Relaxed crystal structures

Na2Ge2O5 (P21/c), relaxed in HSE06:
{"group": "P2_1/c", "cell": {"a": 8.431, "b": 4.995, "c": 12.675, "beta": 103.31}, "sites": [["Na", "4e", 0.3805, 0.756, 0.447], ["Na", "4e", 0.1399, 0.2139, 0.4738], ["Ge", "4e", 0.0245, 0.1728, 0.1789], ["Ge", "4e", 0.4013, 0.296, 0.2775], ["O", "4e", 0.011, 0.8248, 0.2033], ["O", "4e", 0.4411, 0.6451, 0.2728], ["O", "4e", 0.2276, 0.239, 0.1713], ["O", "4e", 0.3895, 0.2236, 0.4068], ["O", "4e", 0.1026, 0.7467, 0.4418]]}

Na2Ge2O5 (P21/c), relaxed in HSEsol:
{"group": "P2_1/c", "cell": {"a": 8.356, "b": 4.92, "c": 12.553, "beta": 103.13}, "sites": [["Na", "4e", 0.3804, 0.7543, 0.4478], ["Na", "4e", 0.1406, 0.2121, 0.4744], ["Ge", "4e", 0.0244, 0.1666, 0.1784], ["Ge", "4e", 0.4006, 0.2979, 0.2775], ["O", "4e", 0.0124, 0.8148, 0.2026], ["O", "4e", 0.4388, 0.6509, 0.2723], ["O", "4e", 0.2279, 0.2368, 0.1707], ["O", "4e", 0.3883, 0.2252, 0.4074], ["O", "4e", 0.103, 0.7419, 0.4427]]}

K2Ge2O5 (P21/c), relaxed in HSE06:
{"group": "P2_1/c", "cell": {"a": 8.89, "b": 5.287, "c": 14.21, "beta": 104.71}, "sites": [["K", "4e", 0.3812, 0.7468, 0.4352], ["K", "4e", 0.1375, 0.2389, 0.4747], ["Ge", "4e", 0.0331, 0.1959, 0.1891], ["Ge", "4e", 0.4068, 0.2817, 0.2772], ["O", "4e", 0.0098, 0.8708, 0.2155], ["O", "4e", 0.4551, 0.6057, 0.2657], ["O", "4e", 0.2302, 0.2364, 0.1868], ["O", "4e", 0.3988, 0.2328, 0.3942], ["O", "4e", 0.0812, 0.7527, 0.4241]]}

BaSr2GeO5 (I4/mcm), relaxed in HSE06:
{"group": "I4/mcm", "cell": {"a": 7.026, "c": 11.303}, "sites": [["Ba", "4a", 0, 0, 0.25], ["Sr", "8h", 0.1845, 0.6845, 0], ["Ge", "4b", 0, 0.5, 0.25], ["O", "4c", 0, 0, 0], ["O", "16l", 0.1362, 0.6362, 0.3485]]}

Cs3LiGe4O10 (P-421m), relaxed in HSE06:
{"group": "P-42_1m", "cell": {"a": 10.055, "c": 7.155}, "sites": [["Cs", "4e", 0.7621, 0.2621, 0.878], ["Cs", "2c", 0.5, 0, 0.6432], ["Li", "2a", 0, 0, 0], ["Ge", "8f", 0.0935, 0.171, 0.6212], ["O", "4e", 0.1844, 0.3156, 0.5584], ["O", "8f", 0.1944, 0.0367, 0.5446], ["O", "8f", 0.0475, 0.1611, 0.8471]]}

KNaGe2O5 (P21/c), relaxed in r2SCANh:
{"group": "P2_1/c", "cell": {"a": 8.537, "b": 5.043, "c": 13.794, "beta": 107.73}, "sites": [["Na", "4e", 0.387, 0.7587, 0.4319], ["K", "4e", 0.1643, 0.2207, 0.4897], ["Ge", "4e", 0.0208, 0.1628, 0.1872], ["Ge", "4e", 0.4134, 0.2913, 0.2822], ["O", "4e", 0.0185, 0.8164, 0.2083], ["O", "4e", 0.451, 0.6371, 0.2755], ["O", "4e", 0.2229, 0.2391, 0.189], ["O", "4e", 0.4257, 0.2174, 0.4046], ["O", "4e", 0.1141, 0.7299, 0.4284]]}

Cs3GeO2F3 (I4cm), relaxed in HSE06:
{"group": "I4cm", "cell": {"a": 8.195, "c": 12.523}, "sites": [["Cs", "4a", 0, 0, 0.25], ["Cs", "8c", 0.1937, 0.6937, -0.0108], ["Ge", "4b", 0, 0.5, 0.2554], ["O", "8c", 0.1287, 0.6287, 0.3179], ["F", "8c", 0.1125, 0.6125, 0.6554], ["F", "4a", 0, 0, 0.0064]]}

RbNaGe2O5 (P21/c), relaxed in r2SCANh:
{"group": "P2_1/c", "cell": {"a": 8.674, "b": 4.974, "c": 13.344, "beta": 91.18}, "sites": [["Rb", "4e", 0.3342, 0.753, 0.517], ["Na", "4e", 0.0991, 0.2228, 0.4377], ["Ge", "4e", 0.0521, 0.1904, 0.1857], ["Ge", "4e", 0.3939, 0.314, 0.278], ["O", "4e", 0.0273, 0.84, 0.2072], ["O", "4e", 0.4349, 0.6601, 0.2624], ["O", "4e", 0.2527, 0.2468, 0.182], ["O", "4e", 0.3484, 0.2501, 0.3988], ["O", "4e", 0.0367, 0.7652, 0.4244]]}

CsNaGe2O5 (P21/c), relaxed in HSE06:
{"group": "P2_1/c", "cell": {"a": 8.87, "b": 5.076, "c": 13.866, "beta": 88.24}, "sites": [["Cs", "4e", 0.3233, 0.7541, 0.5229], ["Na", "4e", 0.091, 0.22, 0.4311], ["Ge", "4e", 0.0612, 0.2007, 0.189], ["Ge", "4e", 0.3945, 0.3008, 0.279], ["O", "4e", 0.0213, 0.8595, 0.2087], ["O", "4e", 0.4386, 0.6382, 0.2601], ["O", "4e", 0.2593, 0.2329, 0.1894], ["O", "4e", 0.3404, 0.2473, 0.396], ["O", "4e", 0.0069, 0.7834, 0.4194]]}

KNaGe2O5 (P21/c), relaxed in r2SCANh:
{"group": "P2_1/c", "cell": {"a": 8.617, "b": 5.052, "c": 12.965, "beta": 96.08}, "sites": [["K", "4e", 0.3627, 0.738, 0.4761], ["Na", "4e", 0.1123, 0.2144, 0.4517], ["Ge", "4e", 0.0411, 0.1817, 0.1825], ["Ge", "4e", 0.3949, 0.291, 0.2746], ["O", "4e", 0.0161, 0.8391, 0.2064], ["O", "4e", 0.4404, 0.6332, 0.2676], ["O", "4e", 0.2424, 0.234, 0.1738], ["O", "4e", 0.3586, 0.2261, 0.3983], ["O", "4e", 0.063, 0.757, 0.4315]]}

KLiGe2O5 (P21/c), relaxed in HSE06:
{"group": "P2_1/c", "cell": {"a": 8.415, "b": 5.054, "c": 12.365, "beta": 87.66}, "sites": [["K", "4e", 0.3288, 0.7185, 0.4999], ["Li", "4e", 0.0947, 0.1563, 0.4362], ["Ge", "4e", 0.0543, 0.162, 0.1802], ["Ge", "4e", 0.3902, 0.2549, 0.2785], ["O", "4e", 0.0019, 0.822, 0.196], ["O", "4e", 0.4279, 0.5982, 0.2589], ["O", "4e", 0.264, 0.1644, 0.1727], ["O", "4e", 0.3235, 0.2039, 0.4083], ["O", "4e", 0.0272, 0.7873, 0.4312]]}

RbNaSnGeO5 (P21/c), relaxed in r2SCANh:
{"group": "P2_1/c", "cell": {"a": 9.128, "b": 4.761, "c": 13.72, "beta": 91.29}, "sites": [["Rb", "4e", 0.3281, 0.757, 0.5298], ["Na", "4e", 0.0966, 0.2328, 0.4434], ["Ge", "4e", 0.0456, 0.1876, 0.1833], ["Sn", "4e", 0.3803, 0.312, 0.2827], ["O", "4e", 0.0222, 0.8219, 0.2063], ["O", "4e", 0.4215, 0.7221, 0.2627], ["O", "4e", 0.2351, 0.2499, 0.1753], ["O", "4e", 0.3417, 0.2543, 0.4163], ["O", "4e", 0.0439, 0.757, 0.4232]]}

RbNaGe2O5 (P21/c), relaxed in HSE06:
{"group": "P2_1/c", "cell": {"a": 8.74, "b": 5.109, "c": 13.444, "beta": 91.61}, "sites": [["Rb", "4e", 0.3408, 0.7416, 0.4993], ["Na", "4e", 0.0978, 0.2155, 0.4377], ["Ge", "4e", 0.0519, 0.192, 0.1861], ["Ge", "4e", 0.3953, 0.2919, 0.2771], ["O", "4e", 0.0189, 0.8527, 0.2082], ["O", "4e", 0.4401, 0.6294, 0.2645], ["O", "4e", 0.2525, 0.2321, 0.1824], ["O", "4e", 0.3494, 0.2331, 0.3973], ["O", "4e", 0.0352, 0.7693, 0.4238]]}

RbNaGe2O5 (Pna21), relaxed in HSE06:
{"group": "Pna2_1", "cell": {"a": 17.007, "b": 5.021, "c": 13.721}, "sites": [["Rb", "4a", 0.0248, 0.2553, 0], ["Rb", "4a", 0.2248, 0.7497, 0.3594], ["Na", "4a", 0.0999, 0.2402, 0.2679], ["Na", "4a", 0.15, 0.7366, 0.0924], ["Ge", "4a", 0.0209, 0.2937, 0.7208], ["Ge", "4a", 0.1076, 0.7938, 0.8181], ["Ge", "4a", 0.1425, 0.2056, 0.5419], ["Ge", "4a", 0.2292, 0.7051, 0.6392], ["O", "4a", 0.0341, 0.6405, 0.7448], ["O", "4a", 0.0492, 0.2541, 0.5975], ["O", "4a", 0.0755, 0.7815, 0.2354], ["O", "4a", 0.0887, 0.1404, 0.8002], ["O", "4a", 0.1078, 0.7232, 0.9377], ["O", "4a", 0.142, 0.2787, 0.4224], ["O", "4a", 0.1616, 0.8592, 0.5596], ["O", "4a", 0.1743, 0.2787, 0.1251], ["O", "4a", 0.2008, 0.7446, 0.7626], ["O", "4a", 0.216, 0.3585, 0.6152]]}

RbNaGe2O5 (P21/c), relaxed in HSE06:
{"group": "P2_1/c", "cell": {"a": 5.038, "b": 13.923, "c": 8.241, "beta": 89.1}, "sites": [["Rb", "4e", 0.7779, 0.3132, 0.7934], ["Na", "4e", 0.723, 0.5893, 0.9579], ["Ge", "4e", 0.8018, 0.044, 0.7871], ["Ge", "4e", 0.2976, 0.1361, 0.9721], ["O", "4e", 0.1462, 0.0654, 0.8197], ["O", "4e", 0.7511, 0.9216, 0.837], ["O", "4e", 0.2633, 0.5623, 0.9116], ["O", "4e", 0.6432, 0.1205, 0.9295], ["O", "4e", 0.2203, 0.2534, 0.9818]]}

RbNaGe2O5 (P21), relaxed in HSE06:
{"group": "P2_1", "cell": {"a": 8.741, "b": 5.138, "c": 6.714, "beta": 91.24}, "sites": [["Rb", "2a", 0.3391, 0.745, 0.4976], ["Na", "2a", 0.098, 0.2346, 0.3752], ["Ge", "2a", 0.0529, 0.2204, 0.8725], ["Ge", "2a", 0.3963, 0.3047, 0.0547], ["O", "2a", 0.0143, 0.8842, 0.9151], ["O", "2a", 0.4404, 0.641, 0.0316], ["O", "2a", 0.254, 0.2488, 0.8651], ["O", "2a", 0.3504, 0.2433, 0.2952], ["O", "2a", 0.0312, 0.8042, 0.3472]]}
